Relaxed structures from a DFT study of the etch step (*O)2SiF2 + CH3F(g) → (*O)SiF3 + *OCH3 (CH3F breaking the Si-O back bond) on amorphous SiO2 with 4.1 F per nm²

They can include metastable forms, forms that only their symmetry keeps from distorting, and reference structures, such as a clean host or a free molecule. Many lattices were held, and may come from another functional. Learned potentials proposed many of the starting structures, and made any amorphous part.

A slab (1 C, 7 F, 9 H, 54 O and 29 Si atoms), relaxed in r2SCAN+rVV10 with the first 34 atoms held:
100
Lattice="12.0481 0 0 -0.1842 12.0409 0 0 0 25" pbc="T T F"
H 6.495 8.504 6
H 1.397 2.37 6.221
H 5.891 4.253 6.189
H 11.44 11.547 6.235
O 0.269 11.591 6.618
O 0.771 2.226 6.933
O 8.161 3.645 7.092
H 10.633 4.226 7.212
Si 6.606 3.958 7.436
Si 6.571 8.685 7.449
Si 0.771 0.764 7.654
O 7.192 10.182 7.744
H 2.94 4.14 7.884
Si 9.444 3.98 8.027
O 5.941 2.668 8.148
O 7.549 7.546 8.092
O 5.076 8.57 8.086
O 2.237 0.405 8.21
O 6.488 5.182 8.481
O 9.145 0.083 8.704
O 11.695 0.874 8.784
O 9.067 5.368 8.81
O 3.884 10.753 8.875
O 9.703 2.679 8.951
Si 7.654 6.183 8.968
Si 7.948 10.878 9.001
Si 3.326 0.06 9.347
Si 10.2 1.178 9.301
Si 4.285 9.267 9.312
O 8.806 9.659 9.647
O 2.968 8.441 9.835
O 6.863 11.426 10.101
O 5.329 9.28 10.562
O 2.308 11.819 10.685
Si 3.01 4.296 9.329
O 2.993 5.891 9.469
O 4.47 1.166 9.661
Si 5.357 2.519 9.661
O 4.383 3.754 9.989
O 1.807 3.58 10.148
O 7.323 6.451 10.524
Si 2.843 7.024 10.578
O 6.534 2.629 10.785
O 10.345 1.093 10.903
Si 9.179 9.481 11.226
O 1.4 6.802 11.291
O 10.66 10.022 11.499
O 11.74 3.278 11.554
O 4.124 7.032 11.586
O 9.051 3.185 11.736
Si 1.31 3.31 11.67
O 9.01 7.966 11.747
Si 7.1 11.501 11.707
Si 10.46 2.367 11.909
Si 4.971 8.393 11.918
Si 7.616 2.456 11.974
Si 7.668 7.08 11.968
Si 2.003 0.287 12.136
O 7.948 0.878 12.063
O 8.144 10.356 12.101
O 1.968 1.92 12.222
O 0.315 11.82 12.348
O 6.405 7.949 12.505
O 1.715 4.577 12.633
Si 1.178 6.114 12.749
O 5.83 11.369 12.711
Si 11.414 10.609 12.8
O 3.996 9.256 12.875
O 7.984 5.925 13.046
O 11.707 6.1 13.35
O 0.245 9.361 13.335
O 2.742 11.608 13.263
O 10.721 1.826 13.398
O 7.12 2.844 13.474
O 1.923 7.178 13.742
O 10.366 11.249 13.879
Si 3.359 10.273 13.962
F 9.33 4.203 14.43
Si 1.135 8.478 14.362
Si 5.882 11.423 14.351
Si 10.257 0.706 14.452
Si 8.582 5.601 14.494
O 8.727 1.041 14.83
Si 7.376 1.93 14.803
F 7.148 10.629 14.839
O 6.149 0.886 14.897
Si 11.312 6.474 14.898
O 2.277 9.49 14.891
O 4.553 10.746 14.937
O 9.713 6.652 14.98
F 7.176 7.992 15.194
O 0.049 7.817 15.384
F 7.458 5.439 15.566
F 11.118 0.858 15.759
F 11.76 5.293 15.837
F 7.333 2.842 16.073
C 7.428 8.337 16.526
H 8.331 8.947 16.554
H 6.571 8.904 16.893
H 7.557 7.419 17.099

A slab (1 C, 7 F, 9 H, 54 O and 29 Si atoms), relaxed in r2SCAN+rVV10 with the first 34 atoms held:
100
Lattice="12.0481 0 0 -0.1842 12.0409 0 0 0 25" pbc="T T F"
H 6.495 8.504 6
H 1.397 2.37 6.221
H 5.891 4.253 6.189
H 11.44 11.547 6.235
O 0.269 11.591 6.618
O 0.771 2.226 6.933
O 8.161 3.645 7.092
H 10.633 4.226 7.212
Si 6.606 3.958 7.436
Si 6.571 8.685 7.449
Si 0.771 0.764 7.654
O 7.192 10.182 7.744
H 2.94 4.14 7.884
Si 9.444 3.98 8.027
O 5.941 2.668 8.148
O 7.549 7.546 8.092
O 5.076 8.57 8.086
O 2.237 0.405 8.21
O 6.488 5.182 8.481
O 9.145 0.083 8.704
O 11.695 0.874 8.784
O 9.067 5.368 8.81
O 3.884 10.753 8.875
O 9.703 2.679 8.951
Si 7.654 6.183 8.968
Si 7.948 10.878 9.001
Si 3.326 0.06 9.347
Si 10.2 1.178 9.301
Si 4.285 9.267 9.312
O 8.806 9.659 9.647
O 2.968 8.441 9.835
O 6.863 11.426 10.101
O 5.329 9.28 10.562
O 2.308 11.819 10.685
Si 3.011 4.292 9.327
O 3.002 5.888 9.452
O 4.474 1.165 9.665
Si 5.363 2.52 9.671
O 4.384 3.753 9.989
O 1.808 3.574 10.148
O 7.319 6.444 10.525
Si 2.845 7.017 10.566
O 6.519 2.636 10.823
O 10.331 1.086 10.905
Si 9.193 9.48 11.218
O 1.396 6.78 11.263
O 10.682 10.001 11.487
O 11.735 3.259 11.551
O 4.129 7.022 11.57
Si 1.305 3.3 11.667
O 9.002 7.972 11.745
Si 7.102 11.488 11.708
O 9.043 3.18 11.755
Si 10.45 2.361 11.911
Si 4.957 8.392 11.911
Si 7.608 2.457 12.015
Si 7.653 7.086 11.963
Si 2.007 0.276 12.141
O 7.917 0.873 12.085
O 8.181 10.373 12.102
O 1.958 1.909 12.225
O 0.325 11.79 12.358
O 6.399 7.979 12.492
O 1.704 4.566 12.63
Si 1.184 6.111 12.732
O 5.842 11.289 12.711
Si 11.429 10.573 12.798
O 3.964 9.242 12.858
O 7.987 5.98 13.082
O 11.719 6.128 13.333
O 2.742 11.598 13.269
O 10.7 1.823 13.406
O 0.21 9.308 13.36
O 7.178 2.827 13.544
O 1.973 7.165 13.692
O 10.375 11.225 13.87
Si 3.334 10.247 13.961
F 9.814 5.17 14.448
Si 1.138 8.41 14.358
Si 5.879 11.332 14.35
Si 10.272 0.679 14.451
Si 8.336 6.153 14.663
Si 7.385 1.855 14.841
H 9.048 9.18 14.819
O 6.17 0.798 14.873
O 8.744 0.972 14.858
Si 11.208 6.393 14.873
O 2.249 9.464 14.882
F 7.109 10.487 14.857
O 4.534 10.696 14.936
O 9.692 7.221 15.118
F 7.293 7.318 15.052
O 0.104 7.685 15.365
C 9.488 8.597 15.621
F 11.157 0.827 15.742
F 7.819 5.088 15.697
H 10.462 8.97 15.911
F 11.627 5.348 15.977
F 7.308 2.68 16.162
H 8.809 8.533 16.465

A slab (1 C, 7 F, 9 H, 54 O and 29 Si atoms), relaxed in r2SCAN+rVV10 with the first 34 atoms held:
100
Lattice="12.0481 0 0 -0.1842 12.0409 0 0 0 25" pbc="T T F"
H 6.495 8.504 6
H 1.397 2.37 6.221
H 5.891 4.253 6.189
H 11.44 11.547 6.235
O 0.269 11.591 6.618
O 0.771 2.226 6.933
O 8.161 3.645 7.092
H 10.633 4.226 7.212
Si 6.606 3.958 7.436
Si 6.571 8.685 7.449
Si 0.771 0.764 7.654
O 7.192 10.182 7.744
H 2.94 4.14 7.884
Si 9.444 3.98 8.027
O 5.941 2.668 8.148
O 7.549 7.546 8.092
O 5.076 8.57 8.086
O 2.237 0.405 8.21
O 6.488 5.182 8.481
O 9.145 0.083 8.704
O 11.695 0.874 8.784
O 9.067 5.368 8.81
O 3.884 10.753 8.875
O 9.703 2.679 8.951
Si 7.654 6.183 8.968
Si 7.948 10.878 9.001
Si 3.326 0.06 9.347
Si 10.2 1.178 9.301
Si 4.285 9.267 9.312
O 8.806 9.659 9.647
O 2.968 8.441 9.835
O 6.863 11.426 10.101
O 5.329 9.28 10.562
O 2.308 11.819 10.685
Si 3.016 4.299 9.329
O 2.999 5.895 9.468
O 4.469 1.166 9.659
Si 5.359 2.519 9.664
O 4.393 3.761 9.972
O 1.813 3.592 10.155
O 7.306 6.454 10.52
Si 2.84 7.025 10.578
O 6.543 2.619 10.781
O 10.341 1.091 10.903
Si 9.179 9.48 11.223
O 1.391 6.814 11.283
O 11.732 3.278 11.536
O 10.659 10.018 11.496
O 4.118 7.035 11.592
O 9.048 3.185 11.743
Si 1.303 3.316 11.67
O 9.005 7.963 11.739
Si 7.1 11.496 11.709
Si 10.457 2.367 11.905
Si 4.965 8.398 11.92
Si 7.615 2.445 11.977
Si 7.663 7.082 11.956
Si 1.995 0.293 12.132
O 7.956 0.868 12.066
O 8.14 10.346 12.102
O 1.942 1.921 12.219
O 0.308 11.818 12.337
O 6.398 7.943 12.524
O 1.662 4.591 12.64
Si 1.144 6.131 12.738
O 5.84 11.358 12.725
Si 11.411 10.61 12.795
O 3.996 9.262 12.88
F 4.345 3.524 12.988
O 7.986 5.925 13.032
O 11.671 6.144 13.335
O 0.24 9.361 13.329
O 2.729 11.611 13.26
O 10.716 1.837 13.399
O 7.14 2.819 13.485
H 5.275 5.208 13.626
O 1.906 7.176 13.74
O 10.362 11.253 13.871
C 4.588 4.45 14.006
Si 3.35 10.284 13.962
H 3.639 4.905 14.293
Si 1.128 8.485 14.362
Si 5.891 11.39 14.367
Si 10.278 0.709 14.458
Si 8.53 5.681 14.518
F 9.184 4.248 14.601
Si 7.396 1.916 14.818
F 7.114 10.521 14.845
O 6.196 0.845 14.929
O 8.758 1.047 14.874
H 5.03 3.929 14.856
Si 11.28 6.515 14.885
O 2.272 9.492 14.888
O 4.537 10.757 14.94
O 9.682 6.726 14.95
O 0.044 7.831 15.389
F 7.338 5.771 15.528
F 11.173 0.853 15.742
F 11.69 5.311 15.811
F 7.3 2.869 16.059

A slab (1 C, 7 F, 9 H, 54 O and 29 Si atoms), relaxed in r2SCAN+rVV10 with the first 34 atoms held:
100
Lattice="12.0481 0 0 -0.1842 12.0409 0 0 0 25" pbc="T T F"
H 6.495 8.504 6
H 1.397 2.37 6.221
H 5.891 4.253 6.189
H 11.44 11.547 6.235
O 0.269 11.591 6.618
O 0.771 2.226 6.933
O 8.161 3.645 7.092
H 10.633 4.226 7.212
Si 6.606 3.958 7.436
Si 6.571 8.685 7.449
Si 0.771 0.764 7.654
O 7.192 10.182 7.744
H 2.94 4.14 7.884
Si 9.444 3.98 8.027
O 5.941 2.668 8.148
O 7.549 7.546 8.092
O 5.076 8.57 8.086
O 2.237 0.405 8.21
O 6.488 5.182 8.481
O 9.145 0.083 8.704
O 11.695 0.874 8.784
O 9.067 5.368 8.81
O 3.884 10.753 8.875
O 9.703 2.679 8.951
Si 7.654 6.183 8.968
Si 7.948 10.878 9.001
Si 3.326 0.06 9.347
Si 10.2 1.178 9.301
Si 4.285 9.267 9.312
O 8.806 9.659 9.647
O 2.968 8.441 9.835
O 6.863 11.426 10.101
O 5.329 9.28 10.562
O 2.308 11.819 10.685
Si 3.013 4.299 9.329
O 3.014 5.894 9.469
O 4.472 1.163 9.659
Si 5.358 2.516 9.661
O 4.381 3.747 9.99
O 1.801 3.593 10.144
O 7.307 6.456 10.52
Si 2.85 7.025 10.58
O 6.537 2.623 10.782
O 10.345 1.1 10.903
Si 9.183 9.48 11.222
O 1.402 6.794 11.282
O 10.663 10.022 11.492
O 11.734 3.286 11.552
O 4.125 7.038 11.596
Si 1.305 3.318 11.666
O 9.007 7.964 11.738
Si 7.105 11.495 11.708
O 9.045 3.187 11.759
Si 10.458 2.371 11.912
Si 4.963 8.405 11.927
Si 7.612 2.445 11.977
Si 7.657 7.091 11.956
Si 1.999 0.292 12.134
O 7.959 0.871 12.056
O 8.15 10.351 12.102
O 1.961 1.926 12.21
O 0.311 11.822 12.342
O 6.407 7.97 12.517
O 1.713 4.579 12.634
Si 1.179 6.118 12.745
O 5.851 11.36 12.73
O 3.967 9.298 12.83
Si 11.412 10.611 12.795
O 7.977 5.932 13.032
O 11.707 6.1 13.346
O 0.233 9.358 13.33
O 2.732 11.627 13.271
O 10.722 1.837 13.404
O 7.094 2.811 13.473
O 1.921 7.186 13.73
O 10.36 11.255 13.869
Si 3.347 10.281 13.955
Si 1.135 8.482 14.356
Si 5.89 11.384 14.371
Si 10.266 0.709 14.455
Si 8.534 5.682 14.51
F 9.173 4.24 14.582
O 8.74 1.052 14.847
Si 7.375 1.919 14.813
O 6.187 0.837 14.94
Si 11.298 6.496 14.884
O 9.7 6.716 14.931
O 2.261 9.506 14.886
F 7.109 10.514 14.864
O 4.535 10.748 14.937
F 4.752 7.703 15.065
O 0.057 7.817 15.384
F 7.367 5.78 15.548
F 11.14 0.849 15.754
F 11.684 5.303 15.834
F 7.3 2.872 16.054
H 6.19 8.405 16.309
C 5.216 7.917 16.367
H 5.303 6.949 16.861
H 4.497 8.557 16.882

A slab (1 C, 7 F, 9 H, 54 O and 29 Si atoms), relaxed in r2SCAN+rVV10 with the first 34 atoms held:
100
Lattice="12.0481 0 0 -0.1842 12.0409 0 0 0 25" pbc="T T F"
H 6.495 8.504 6
H 1.397 2.37 6.221
H 5.891 4.253 6.189
H 11.44 11.547 6.235
O 0.269 11.591 6.618
O 0.771 2.226 6.933
O 8.161 3.645 7.092
H 10.633 4.226 7.212
Si 6.606 3.958 7.436
Si 6.571 8.685 7.449
Si 0.771 0.764 7.654
O 7.192 10.182 7.744
H 2.94 4.14 7.884
Si 9.444 3.98 8.027
O 5.941 2.668 8.148
O 7.549 7.546 8.092
O 5.076 8.57 8.086
O 2.237 0.405 8.21
O 6.488 5.182 8.481
O 9.145 0.083 8.704
O 11.695 0.874 8.784
O 9.067 5.368 8.81
O 3.884 10.753 8.875
O 9.703 2.679 8.951
Si 7.654 6.183 8.968
Si 7.948 10.878 9.001
Si 3.326 0.06 9.347
Si 10.2 1.178 9.301
Si 4.285 9.267 9.312
O 8.806 9.659 9.647
O 2.968 8.441 9.835
O 6.863 11.426 10.101
O 5.329 9.28 10.562
O 2.308 11.819 10.685
Si 3.012 4.295 9.328
O 3.007 5.89 9.471
O 4.471 1.164 9.66
Si 5.361 2.516 9.664
O 4.379 3.747 9.993
O 1.799 3.584 10.137
O 7.306 6.456 10.519
Si 2.846 7.025 10.577
O 6.534 2.63 10.79
O 10.348 1.096 10.902
Si 9.18 9.48 11.223
O 1.397 6.803 11.277
O 11.729 3.282 11.546
O 10.662 10.019 11.49
O 4.122 7.036 11.593
Si 1.297 3.313 11.656
O 9.007 7.963 11.738
Si 7.102 11.499 11.712
O 9.048 3.187 11.756
Si 10.455 2.365 11.914
Si 4.97 8.4 11.923
O 7.964 0.873 12.04
Si 7.614 2.447 11.984
Si 7.664 7.081 11.958
Si 1.997 0.29 12.132
O 8.142 10.347 12.102
O 1.96 1.926 12.211
O 0.31 11.821 12.335
O 6.403 7.949 12.522
O 1.705 4.581 12.618
Si 1.166 6.121 12.735
O 5.85 11.376 12.739
Si 11.415 10.607 12.791
O 3.998 9.268 12.874
O 7.985 5.922 13.029
O 11.697 6.109 13.333
O 0.252 9.357 13.313
O 2.735 11.619 13.261
O 10.729 1.827 13.402
O 7.105 2.813 13.481
H 4.504 4.404 13.521
O 1.922 7.174 13.73
O 10.37 11.244 13.869
Si 3.356 10.286 13.963
H 3.51 3.043 14.139
C 4.035 3.962 14.405
Si 1.136 8.48 14.351
Si 5.894 11.403 14.386
Si 10.258 0.699 14.45
Si 8.535 5.665 14.512
F 9.201 4.234 14.562
O 8.725 1.021 14.803
Si 7.378 1.928 14.831
H 3.343 4.673 14.862
Si 11.294 6.495 14.878
O 9.698 6.705 14.934
O 2.273 9.493 14.88
F 7.113 10.53 14.864
O 4.537 10.76 14.942
O 6.179 0.856 14.953
F 5.025 3.656 15.331
O 0.051 7.821 15.37
F 7.361 5.75 15.536
F 11.121 0.848 15.755
F 11.71 5.3 15.813
F 7.43 2.845 16.093

A slab (1 C, 7 F, 9 H, 54 O and 29 Si atoms), relaxed in r2SCAN+rVV10 with the first 34 atoms held:
100
Lattice="12.0481 0 0 -0.1842 12.0409 0 0 0 25" pbc="T T F"
H 6.495 8.504 6
H 1.397 2.37 6.221
H 5.891 4.253 6.189
H 11.44 11.547 6.235
O 0.269 11.591 6.618
O 0.771 2.226 6.933
O 8.161 3.645 7.092
H 10.633 4.226 7.212
Si 6.606 3.958 7.436
Si 6.571 8.685 7.449
Si 0.771 0.764 7.654
O 7.192 10.182 7.744
H 2.94 4.14 7.884
Si 9.444 3.98 8.027
O 5.941 2.668 8.148
O 7.549 7.546 8.092
O 5.076 8.57 8.086
O 2.237 0.405 8.21
O 6.488 5.182 8.481
O 9.145 0.083 8.704
O 11.695 0.874 8.784
O 9.067 5.368 8.81
O 3.884 10.753 8.875
O 9.703 2.679 8.951
Si 7.654 6.183 8.968
Si 7.948 10.878 9.001
Si 3.326 0.06 9.347
Si 10.2 1.178 9.301
Si 4.285 9.267 9.312
O 8.806 9.659 9.647
O 2.968 8.441 9.835
O 6.863 11.426 10.101
O 5.329 9.28 10.562
O 2.308 11.819 10.685
Si 3.013 4.296 9.329
O 3.009 5.892 9.464
O 4.471 1.163 9.659
Si 5.36 2.516 9.661
O 4.383 3.748 9.99
O 1.804 3.586 10.145
O 7.312 6.455 10.521
Si 2.85 7.022 10.575
O 6.54 2.621 10.781
O 10.347 1.1 10.903
Si 9.18 9.481 11.223
O 1.404 6.795 11.28
O 10.659 10.026 11.495
O 11.738 3.283 11.555
O 4.129 7.033 11.585
Si 1.309 3.313 11.667
O 9.01 7.964 11.739
Si 7.1 11.497 11.709
O 9.047 3.186 11.756
Si 10.459 2.37 11.913
Si 4.972 8.396 11.921
Si 7.613 2.445 11.978
Si 7.667 7.081 11.961
Si 2.001 0.288 12.134
O 7.96 0.87 12.057
O 8.141 10.348 12.101
O 1.965 1.921 12.215
O 0.312 11.82 12.347
O 6.407 7.953 12.52
O 1.721 4.578 12.63
Si 1.181 6.115 12.742
O 5.838 11.368 12.721
Si 11.408 10.613 12.799
O 3.995 9.258 12.874
O 7.99 5.928 13.037
O 11.711 6.097 13.34
O 0.225 9.359 13.342
O 2.737 11.609 13.259
O 10.722 1.836 13.406
O 7.093 2.817 13.471
O 1.924 7.185 13.727
O 10.354 11.258 13.87
Si 3.354 10.276 13.961
Si 1.131 8.477 14.359
Si 5.888 11.394 14.366
Si 10.257 0.713 14.458
Si 8.529 5.673 14.526
F 9.174 4.23 14.583
O 8.732 1.057 14.847
Si 7.367 1.928 14.815
F 7.125 10.542 14.833
O 6.175 0.849 14.93
Si 11.304 6.477 14.883
O 9.71 6.694 14.937
O 2.267 9.494 14.883
O 4.54 10.748 14.938
O 0.057 7.804 15.383
F 7.349 5.748 15.541
H 9.487 9.493 15.707
F 11.127 0.842 15.761
F 11.711 5.281 15.82
F 7.294 2.874 16.058
F 8.055 8.443 16.678
C 9.126 9.328 16.724
H 8.782 10.27 17.158
H 9.914 8.892 17.341

A slab (1 C, 7 F, 9 H, 54 O and 29 Si atoms), relaxed in r2SCAN+rVV10 with the first 34 atoms held:
100
Lattice="12.0481 0 0 -0.1842 12.0409 0 0 0 25" pbc="T T F"
H 6.495 8.504 6
H 1.397 2.37 6.221
H 5.891 4.253 6.189
H 11.44 11.547 6.235
O 0.269 11.591 6.618
O 0.771 2.226 6.933
O 8.161 3.645 7.092
H 10.633 4.226 7.212
Si 6.606 3.958 7.436
Si 6.571 8.685 7.449
Si 0.771 0.764 7.654
O 7.192 10.182 7.744
H 2.94 4.14 7.884
Si 9.444 3.98 8.027
O 5.941 2.668 8.148
O 7.549 7.546 8.092
O 5.076 8.57 8.086
O 2.237 0.405 8.21
O 6.488 5.182 8.481
O 9.145 0.083 8.704
O 11.695 0.874 8.784
O 9.067 5.368 8.81
O 3.884 10.753 8.875
O 9.703 2.679 8.951
Si 7.654 6.183 8.968
Si 7.948 10.878 9.001
Si 3.326 0.06 9.347
Si 10.2 1.178 9.301
Si 4.285 9.267 9.312
O 8.806 9.659 9.647
O 2.968 8.441 9.835
O 6.863 11.426 10.101
O 5.329 9.28 10.562
O 2.308 11.819 10.685
Si 3.015 4.301 9.33
O 3.011 5.896 9.465
O 4.472 1.165 9.66
Si 5.361 2.518 9.667
O 4.386 3.753 9.988
O 1.809 3.595 10.154
O 7.286 6.466 10.511
Si 2.836 7.024 10.579
O 6.521 2.622 10.815
O 10.338 1.085 10.904
Si 9.183 9.455 11.223
O 1.384 6.788 11.269
O 11.725 3.275 11.526
O 10.675 9.958 11.518
O 4.116 7.04 11.591
O 9.045 3.188 11.722
Si 1.292 3.321 11.667
O 8.975 7.943 11.746
Si 7.109 11.488 11.707
Si 10.45 2.37 11.897
Si 4.943 8.413 11.918
Si 7.621 2.45 11.993
Si 7.615 7.086 11.957
Si 1.993 0.288 12.133
O 7.94 0.868 12.081
O 8.169 10.355 12.099
O 1.935 1.92 12.214
O 0.318 11.778 12.341
O 6.382 7.999 12.52
O 1.662 4.585 12.643
Si 1.145 6.134 12.746
O 5.848 11.315 12.71
Si 11.413 10.578 12.815
O 3.958 9.282 12.852
O 7.799 5.915 13.047
O 2.736 11.634 13.27
O 10.69 1.858 13.402
O 11.681 6.172 13.354
O 0.202 9.337 13.426
O 7.211 2.838 13.52
O 1.954 7.193 13.691
O 10.355 11.268 13.853
Si 3.348 10.294 13.96
Si 5.89 11.376 14.349
Si 1.176 8.454 14.391
H 8.862 9.098 14.449
Si 10.274 0.715 14.454
F 5.922 4.975 14.6
Si 7.296 5.732 14.564
Si 7.392 1.895 14.841
O 9.725 7.269 14.824
O 6.176 0.844 14.863
O 8.757 1.027 14.895
Si 11.193 6.63 14.859
O 2.29 9.501 14.897
F 7.119 10.54 14.867
O 4.546 10.742 14.933
F 7 7.092 15.29
C 9.387 8.597 15.26
F 8.372 4.916 15.351
O 0.2 7.732 15.465
H 10.281 9.16 15.527
F 11.185 0.851 15.727
F 11.225 5.344 15.76
F 7.268 2.759 16.137
H 8.726 8.528 16.122

A slab (1 C, 7 F, 9 H, 54 O and 29 Si atoms), relaxed in r2SCAN+rVV10 with the first 34 atoms held:
100
Lattice="12.0481 0 0 -0.1842 12.0409 0 0 0 25" pbc="T T F"
H 6.495 8.504 6
H 1.397 2.37 6.221
H 5.891 4.253 6.189
H 11.44 11.547 6.235
O 0.269 11.591 6.618
O 0.771 2.226 6.933
O 8.161 3.645 7.092
H 10.633 4.226 7.212
Si 6.606 3.958 7.436
Si 6.571 8.685 7.449
Si 0.771 0.764 7.654
O 7.192 10.182 7.744
H 2.94 4.14 7.884
Si 9.444 3.98 8.027
O 5.941 2.668 8.148
O 7.549 7.546 8.092
O 5.076 8.57 8.086
O 2.237 0.405 8.21
O 6.488 5.182 8.481
O 9.145 0.083 8.704
O 11.695 0.874 8.784
O 9.067 5.368 8.81
O 3.884 10.753 8.875
O 9.703 2.679 8.951
Si 7.654 6.183 8.968
Si 7.948 10.878 9.001
Si 3.326 0.06 9.347
Si 10.2 1.178 9.301
Si 4.285 9.267 9.312
O 8.806 9.659 9.647
O 2.968 8.441 9.835
O 6.863 11.426 10.101
O 5.329 9.28 10.562
O 2.308 11.819 10.685
Si 3.014 4.3 9.331
O 3.006 5.895 9.466
O 4.471 1.165 9.661
Si 5.362 2.518 9.668
O 4.387 3.754 9.988
O 1.811 3.594 10.159
O 7.284 6.456 10.513
Si 2.833 7.024 10.579
O 6.522 2.621 10.819
O 10.335 1.077 10.903
Si 9.185 9.453 11.224
O 1.38 6.792 11.27
O 11.719 3.266 11.525
O 10.678 9.95 11.524
O 4.114 7.038 11.591
O 9.048 3.181 11.729
Si 1.285 3.317 11.67
O 8.978 7.936 11.727
Si 7.112 11.486 11.705
Si 10.45 2.356 11.9
Si 4.945 8.41 11.915
Si 7.622 2.446 11.996
Si 7.619 7.087 11.954
Si 1.991 0.283 12.135
O 7.943 0.865 12.083
O 8.17 10.352 12.097
O 1.929 1.917 12.218
O 0.319 11.768 12.35
O 6.384 7.997 12.515
O 1.639 4.586 12.647
Si 1.136 6.14 12.746
O 5.845 11.324 12.705
Si 11.42 10.56 12.824
O 3.964 9.281 12.852
O 7.803 5.924 13.057
O 2.741 11.633 13.271
O 10.697 1.83 13.399
O 11.666 6.198 13.351
O 0.225 9.326 13.423
O 7.217 2.832 13.526
O 1.961 7.184 13.692
O 10.363 11.235 13.875
Si 3.359 10.294 13.959
Si 5.901 11.373 14.343
Si 1.196 8.451 14.397
Si 10.284 0.691 14.457
F 5.898 4.994 14.588
Si 7.261 5.771 14.563
Si 7.408 1.887 14.845
Si 11.181 6.683 14.843
O 9.757 7.431 14.768
F 7.136 10.526 14.83
O 6.193 0.834 14.878
O 8.769 1.013 14.898
O 2.308 9.498 14.903
O 4.559 10.741 14.932
F 6.945 7.144 15.255
F 8.333 5.008 15.407
O 0.227 7.731 15.476
H 8.517 8.901 15.476
F 11.198 0.842 15.728
F 11.142 5.415 15.772
C 9.425 8.4 15.792
H 10.231 9.127 15.901
F 7.299 2.765 16.132
H 9.251 7.895 16.745

A slab (1 C, 7 F, 9 H, 54 O and 29 Si atoms), relaxed in r2SCAN+rVV10 with the first 34 atoms held:
100
Lattice="12.0481 0 0 -0.1842 12.0409 0 0 0 25" pbc="T T F"
H 6.495 8.504 6
H 1.397 2.37 6.221
H 5.891 4.253 6.189
H 11.44 11.547 6.235
O 0.269 11.591 6.618
O 0.771 2.226 6.933
O 8.161 3.645 7.092
H 10.633 4.226 7.212
Si 6.606 3.958 7.436
Si 6.571 8.685 7.449
Si 0.771 0.764 7.654
O 7.192 10.182 7.744
H 2.94 4.14 7.884
Si 9.444 3.98 8.027
O 5.941 2.668 8.148
O 7.549 7.546 8.092
O 5.076 8.57 8.086
O 2.237 0.405 8.21
O 6.488 5.182 8.481
O 9.145 0.083 8.704
O 11.695 0.874 8.784
O 9.067 5.368 8.81
O 3.884 10.753 8.875
O 9.703 2.679 8.951
Si 7.654 6.183 8.968
Si 7.948 10.878 9.001
Si 3.326 0.06 9.347
Si 10.2 1.178 9.301
Si 4.285 9.267 9.312
O 8.806 9.659 9.647
O 2.968 8.441 9.835
O 6.863 11.426 10.101
O 5.329 9.28 10.562
O 2.308 11.819 10.685
Si 3.015 4.3 9.331
O 3.009 5.895 9.467
O 4.472 1.165 9.661
Si 5.362 2.517 9.668
O 4.387 3.753 9.988
O 1.811 3.594 10.159
O 7.282 6.457 10.512
Si 2.834 7.024 10.579
O 6.523 2.621 10.817
O 10.337 1.078 10.903
Si 9.183 9.453 11.224
O 1.381 6.789 11.269
O 11.722 3.268 11.527
O 10.676 9.949 11.527
O 4.113 7.04 11.592
O 9.051 3.183 11.725
Si 1.288 3.317 11.67
O 8.976 7.937 11.727
Si 7.111 11.488 11.705
Si 10.452 2.357 11.9
Si 4.945 8.411 11.916
Si 7.625 2.448 11.994
Si 7.619 7.086 11.953
Si 1.989 0.283 12.134
O 7.946 0.867 12.082
O 8.166 10.352 12.098
O 1.93 1.916 12.218
O 0.316 11.769 12.347
O 6.385 7.997 12.515
O 1.647 4.585 12.647
Si 1.14 6.137 12.747
O 5.843 11.333 12.704
Si 11.419 10.561 12.824
O 3.968 9.284 12.855
O 7.804 5.921 13.054
O 2.736 11.631 13.27
O 10.696 1.832 13.399
O 11.673 6.19 13.356
O 0.229 9.329 13.423
O 7.22 2.837 13.523
O 1.964 7.186 13.689
O 10.362 11.236 13.875
Si 3.358 10.296 13.961
Si 5.897 11.385 14.343
Si 1.199 8.451 14.396
Si 10.283 0.692 14.458
F 5.908 4.997 14.6
Si 7.269 5.776 14.563
Si 7.41 1.894 14.842
Si 11.186 6.68 14.847
O 9.765 7.427 14.761
F 7.13 10.539 14.834
O 6.19 0.847 14.875
O 8.767 1.015 14.897
O 2.311 9.497 14.904
O 4.555 10.753 14.932
F 6.957 7.154 15.247
H 8.648 9.059 15.299
F 8.345 5.018 15.406
O 0.233 7.729 15.477
F 11.197 0.842 15.728
C 9.414 8.431 15.741
F 11.146 5.414 15.779
H 10.286 9.035 15.999
F 7.305 2.774 16.129
H 9.019 7.95 16.638
